Relaxed structures from a DFT study of the aqueous equilibrium [MgCl(H2O)5]⁺ ⇌ [MgCl(OH)(H2O)4] + H⁺

They can include metastable forms and fragments. Learned potentials proposed many of the starting structures.

A dissolved species (1 Cl, 10 H, 1 Mg and 5 O atoms, charge +1, singlet), relaxed in B3LYP-D4 in a continuum of water:
17
pbc="F F F"
Mg -0.34 -0.082 0.141
Cl -2.24 -0.76 1.495
O -0.511 1.9 0.823
O -0.212 -1.983 -0.744
O 1.423 0.428 -0.894
O 0.987 -0.572 1.714
O -1.422 0.512 -1.558
H -1.062 2.045 1.609
H 0.295 2.421 0.97
H 0.651 -2.322 -1.03
H -0.647 -2.719 -0.286
H 2.203 0.736 -0.405
H 1.353 1.009 -1.668
H 1.753 -1.14 1.533
H 0.552 -0.963 2.489
H -1.3 0.04 -2.397
H -1.485 1.452 -1.79

A dissolved species (1 Cl, 8 H, 1 Mg and 4 O atoms, charge +1, singlet), relaxed in B3LYP-D4 in a continuum of water:
14
pbc="F F F"
Mg 0.017 -0.386 -0.2
Cl 0.088 -2.469 -1.266
O -1.734 0.401 0.473
O -0.325 0.678 -1.956
O 1.665 0.763 0.121
O 0.363 -1.158 1.701
H 0.265 -0.604 2.493
H 2.342 0.583 0.791
H -2.438 0.74 -0.102
H 0.064 0.366 -2.789
H 2.075 1.331 -0.549
H -2.154 0.141 1.308
H -0.246 1.645 -1.973
H 0.016 -2.031 1.946

A dissolved species with 12 outer waters (1 Cl, 34 H, 1 Mg and 17 O atoms, charge +1, singlet), relaxed in B3LYP-D4 in a continuum of water:
53
pbc="F F F"
Mg -1.273 0.507 0.415
Cl -3.133 -0.758 1.614
O -1.831 2.315 1.33
O -0.73 -1.202 -0.613
O 0.358 1.501 -0.382
O -0.026 0.039 2.086
O -2.472 1.044 -1.203
H -2.68 2.347 1.831
H -1.133 2.655 1.929
H 0.202 -1.246 -0.933
H -0.915 -2.115 -0.292
H 1.278 1.352 -0.057
H 0.457 1.623 -1.354
H 0.808 -0.473 1.903
H -0.501 -0.457 2.772
H -2.127 0.804 -2.106
H -2.745 1.972 -1.257
O -1.425 0.406 -3.603
H -0.523 0.793 -3.502
H -1.286 -0.552 -3.649
O 0.947 1.67 -3.074
H 1.833 1.243 -2.953
H 1.115 2.532 -3.482
O 3.234 0.386 -2.368
H 3.951 0.16 -2.978
H 2.841 -0.474 -2.072
O -4.301 2.026 2.502
H -4.353 2.127 3.465
H -4.157 1.065 2.356
O -1.139 -3.848 0.055
H -2.13 -3.84 0.036
H -0.897 -4.091 0.962
O 2.936 3.529 1.718
H 2.068 3.291 2.124
H 2.762 4.332 1.204
O -3.82 -3.4 -0.007
H -3.743 -2.569 0.514
H -4.404 -3.971 0.515
O 2.997 1.195 0.321
H 3.35 1.157 -0.59
H 3.146 2.092 0.705
O 0.529 2.674 2.819
H 0.47 1.697 2.706
H 0.47 2.828 3.774
O 0.87 -4.191 -1.844
H 1.372 -4.996 -1.648
H 0.131 -4.181 -1.193
O 1.903 -1.713 -1.276
H 1.675 -2.645 -1.508
H 2.14 -1.716 -0.323
O 2.3 -1.132 1.412
H 2.712 -0.277 1.124
H 2.891 -1.514 2.077

A dissolved species (1 Cl, 9 H, 1 Mg and 5 O atoms, singlet), relaxed in B3LYP-D4 in a continuum of water:
16
pbc="F F F"
Mg -0.065 0.073 0.095
Cl 0.894 1.635 -1.627
O -1.953 0.391 -0.864
O -0.855 -1.109 1.449
O 0.416 -1.516 -1.266
O -0.455 1.818 1.269
O 1.921 -0.031 0.89
H -0.242 -2.22 -1.38
H -1.893 0.728 -1.772
H -0.002 2.611 0.94
H 2.226 -0.882 1.241
H -0.426 -1.959 1.605
H 0.623 -1.206 -2.162
H 2.613 0.26 0.274
H -2.56 -0.364 -0.906
H -0.242 1.771 2.214

A dissolved species (1 Cl, 7 H, 1 Mg and 4 O atoms, singlet), relaxed in B3LYP-D4 in a continuum of water:
13
pbc="F F F"
Mg 0.514 -0.067 0.02
Cl 1.704 -2.101 0.356
O 0.105 0.057 2.104
O 0.683 -0.27 -2.085
O -1.516 -0.386 -0.231
O 1.21 1.729 -0.1
H -1.962 -0.273 -1.085
H 1.265 2.239 0.719
H -0.132 -0.75 2.587
H 0.554 -1.136 -2.503
H 0.238 0.368 -2.665
H -2.167 -0.155 0.45
H -0.496 0.745 2.433

A dissolved species (1 Cl, 5 H, 1 Mg and 3 O atoms, singlet), relaxed in B3LYP-D4 in a continuum of water:
10
pbc="F F F"
Mg 0.684 -0.102 0.113
Cl 1.927 -0.858 1.919
O -0.418 1.456 0.812
O -0.677 -1.553 -0.299
O 1.631 0.38 -1.46
H -0.883 1.424 1.664
H 1.158 0.736 -2.223
H -1.263 -1.928 0.378
H -0.973 1.993 0.222
H -1.187 -1.547 -1.126

A dissolved species (1 Cl, 9 H, 1 Mg and 5 O atoms, singlet), relaxed in B3LYP-D4 in a continuum of water:
16
pbc="F F F"
Mg -0.103 -0.088 -0.114
Cl 2.212 -0.36 -1.06
O 0.342 2.007 0.006
O -1.928 0.108 0.581
O -0.77 0.164 -2.127
O 0.8 -0.422 1.804
O -0.31 -2.2 -0.391
H -0.044 2.509 0.742
H 1.289 2.223 0.012
H -2.03 0.437 1.483
H -0.043 0.313 -2.754
H -1.406 0.877 -2.296
H 1.767 -0.338 1.78
H 0.511 0.138 2.542
H 0.525 -2.685 -0.491
H -0.813 -2.682 0.284

A dissolved species (1 Cl, 9 H, 1 Mg and 5 O atoms, singlet), relaxed in B3LYP-D4 in a continuum of water:
16
pbc="F F F"
Mg -0.062 -0.335 0.382
Cl -0.554 -0.809 2.718
O 0.669 -2.006 -0.432
O 1.845 0.441 0.965
O 0.611 0.259 -1.683
O -0.907 1.609 0.546
O -1.969 -0.861 -0.4
H 1.496 -2.363 -0.083
H 1.895 0.802 1.865
H 2.267 1.103 0.396
H -0.073 0.347 -2.364
H 0.818 -0.714 -1.627
H -1.032 1.932 1.453
H -0.47 2.335 0.073
H -2.539 -0.162 -0.757
H -1.994 -1.579 -1.052

A dissolved species (1 Cl, 7 H, 1 Mg and 4 O atoms, singlet), relaxed in B3LYP-D4 in a continuum of water:
13
pbc="F F F"
Mg 0.417 0.348 -0.247
Cl 1.462 0.786 -2.4
O 1.199 1.745 0.826
O 1.153 -1.583 -0.334
O -0.682 -0.462 1.404
O -1.437 0.584 -1.134
H 0.976 1.755 1.766
H 1.295 -2.139 0.448
H 1.859 -1.802 -0.962
H -1.129 0.164 1.996
H -1.322 -1.176 1.255
H -1.535 1.049 -1.98
H -2.258 0.73 -0.638

A dissolved species with 12 outer waters (1 Cl, 33 H, 1 Mg and 17 O atoms, singlet), relaxed in B3LYP-D4 in a continuum of water:
52
pbc="F F F"
Mg -0.113 -0.586 -0.928
Cl 2.239 -0.743 -1.993
O 0.184 1.48 -0.497
O -1.96 -0.465 -0.085
O -0.774 -0.179 -2.868
O 0.736 -1.143 0.949
O -0.427 -2.656 -1.366
H 0.073 1.729 0.455
H 1.047 1.883 -0.772
H -2.445 0.332 -0.341
H -0.119 0.158 -3.497
H -1.623 0.32 -3.041
H 1.663 -0.847 1.135
H 0.159 -0.865 1.696
H 0.015 -3.272 -0.744
H -1.389 -2.852 -1.31
O 3.859 2.09 1.285
H 3.283 2.369 2.046
H 4.747 2.425 1.481
O -1.375 -0.235 2.398
H -2 -0.65 3.01
H -1.738 -0.348 1.444
O 2.168 2.669 3.311
H 1.268 2.51 2.931
H 2.162 3.595 3.596
O 1.069 -3.838 0.707
H 0.907 -2.896 0.958
H 0.581 -4.367 1.357
O -3.201 -2.46 -1.082
H -2.77 -1.654 -0.607
H -3.637 -2.981 -0.392
O -2.219 2.778 -1.132
H -2.055 3.693 -1.405
H -1.326 2.389 -0.983
O -3.059 1.148 -3.2
H -3.746 0.501 -2.913
H -2.909 1.762 -2.444
O 3.384 -0.588 0.929
H 3.243 -0.626 -0.043
H 3.64 0.349 1.109
O -4.857 -0.861 -2.573
H -4.33 -1.495 -2.024
H -5.608 -0.608 -2.015
O -0.245 2.164 2.124
H -0.737 1.34 2.38
H -0.888 2.887 2.184
O 2.677 2.319 -1.227
H 2.791 1.414 -1.587
H 3.145 2.3 -0.36
O 3.816 -3.358 1.425
H 3.781 -2.384 1.337
H 2.911 -3.643 1.182
